Relaxed structures: I-42m Cu2HgGeS4(001) on F-43m GaAs(100)

1 cell of Cu2HgGeS4(001) on 2 of GaAs(100), with [100] along [001]; the film is strained by +2.9% and +2.9% in the plane and −4.0% along its normal. The learned potential PET-MAD placed the film on the substrate, for up to three pairs of terminations. DFT then relaxed up to 6 Å on each side of the interface, with the rest of the substrate held and the rest of the film rigid, and the same atoms of each slab alone.

The strained slab of I-42m Cu2HgGeS4(001) alone (10 Cu, 5 Ge, 5 Hg and 20 S atoms), relaxed in r2SCAN+rVV10:
40
Lattice="3.9949 3.9949 0 -3.9949 3.9949 0 0 0 38.4" pbc="T T F"
Cu 0.002 0.011 7.675
S -0.255 2.119 7.768
S 0.253 5.892 7.769
Hg 1.996 1.999 9.085
Ge -1.998 2.004 9.199
S -1.998 3.807 10.557
S 1.993 4.193 10.553
Cu -0.004 0.005 11.678
Cu -0.001 4.003 11.687
S 0.202 2.005 12.813
S -0.208 5.997 12.817
Ge 1.994 2.001 14.189
Hg 1.996 5.993 14.187
S 1.994 3.794 15.562
S -2.004 4.202 15.559
Cu -0.005 0.007 16.695
Cu -0.007 4 16.694
S -0.208 2.002 17.83
S 0.202 6 17.826
Ge -2.001 2.001 19.201
Hg 1.996 1.998 19.2
S -2.001 3.794 20.575
S 1.991 4.202 20.572
Cu -0.005 4.002 21.708
Cu 3.988 4 21.706
S 0.202 2.005 22.838
S -0.208 5.997 22.842
Ge 1.994 2.001 24.214
Hg 1.996 5.993 24.212
S 1.994 3.794 25.587
S -2.004 4.202 25.584
Cu -0.007 0.008 26.719
Cu -0.008 3.996 26.715
S -0.191 2.003 27.84
S 0.184 5.997 27.831
Ge 1.99 5.993 29.187
Hg -1.995 5.988 29.331
S -1.894 3.741 30.616
S 1.876 4.248 30.612
Cu 3.986 3.992 30.709

The interface (16 As, 10 Cu, 16 Ga, 5 Ge, 5 Hg and 20 S atoms), relaxed in r2SCAN+rVV10:
72
Lattice="3.9949 3.9949 0 -3.9949 3.9949 0 0 0 61.44" pbc="T T F"
As 0.002 5.972 6.566
Ga -1.498 5.989 8.351
Ga 1.494 5.989 8.358
As -1.999 3.994 9.678
As 1.998 3.991 9.679
Ga 0 0.022 11.111
Ga -0.001 3.974 11.11
As 0 1.998 12.526
As 0 5.992 12.526
Ga -1.998 1.998 13.938
Ga 1.998 1.998 13.938
As -1.998 3.995 15.35
As 1.997 3.995 15.35
Ga 0 0 16.763
Ga 0 3.995 16.763
As 0 1.998 18.175
As 0 5.992 18.175
Ga -1.998 1.998 19.588
Ga 1.998 1.998 19.588
As -1.998 3.995 21
As 1.997 3.995 21
Ga 0 0 22.413
Ga 0 3.995 22.413
As -0.018 1.998 23.84
As 0.018 5.993 23.817
Ga -1.98 5.995 25.204
Ga 1.977 5.991 25.285
As -1.946 4.038 26.674
As 2.061 3.955 26.681
Ga 0.068 0.489 28.031
Ga 0.061 3.513 27.997
As -0.581 2.024 29.717
Cu 1.224 2.265 31.24
S -2.002 4.297 31.903
S 1.5 4.359 31.957
Hg -0.254 0.39 33.203
Ge -0.269 4.378 33.334
S -0.275 2.574 34.7
S -0.268 6.19 34.672
Cu -2.273 2.377 35.812
Cu 1.731 2.373 35.805
S -2.473 4.372 36.954
S 1.931 4.375 36.95
Ge -0.272 0.376 38.326
Hg -0.27 4.367 38.324
S -0.271 2.169 39.699
S -0.275 6.572 39.696
Cu -2.272 2.375 40.83
Cu 1.724 2.377 40.832
S -2.064 4.375 41.963
S 1.522 4.372 41.967
Hg -0.27 0.373 43.336
Ge -0.272 4.371 43.338
S -0.275 2.577 44.709
S -0.271 6.164 44.712
Cu -2.271 2.377 45.845
Cu 1.723 2.375 45.843
S -2.473 4.372 46.979
S 1.931 4.375 46.975
Hg -0.27 4.367 48.349
Ge -0.272 0.376 48.351
S -0.271 2.169 49.724
S -0.275 6.572 49.721
Cu -2.273 2.371 50.852
Cu 1.722 2.378 50.856
S -2.082 4.372 51.968
S 1.539 4.373 51.977
Ge -0.275 4.368 53.324
Hg -0.266 0.368 53.468
S -0.39 2.623 54.748
Cu 1.72 2.367 54.846
S -0.164 6.111 54.753
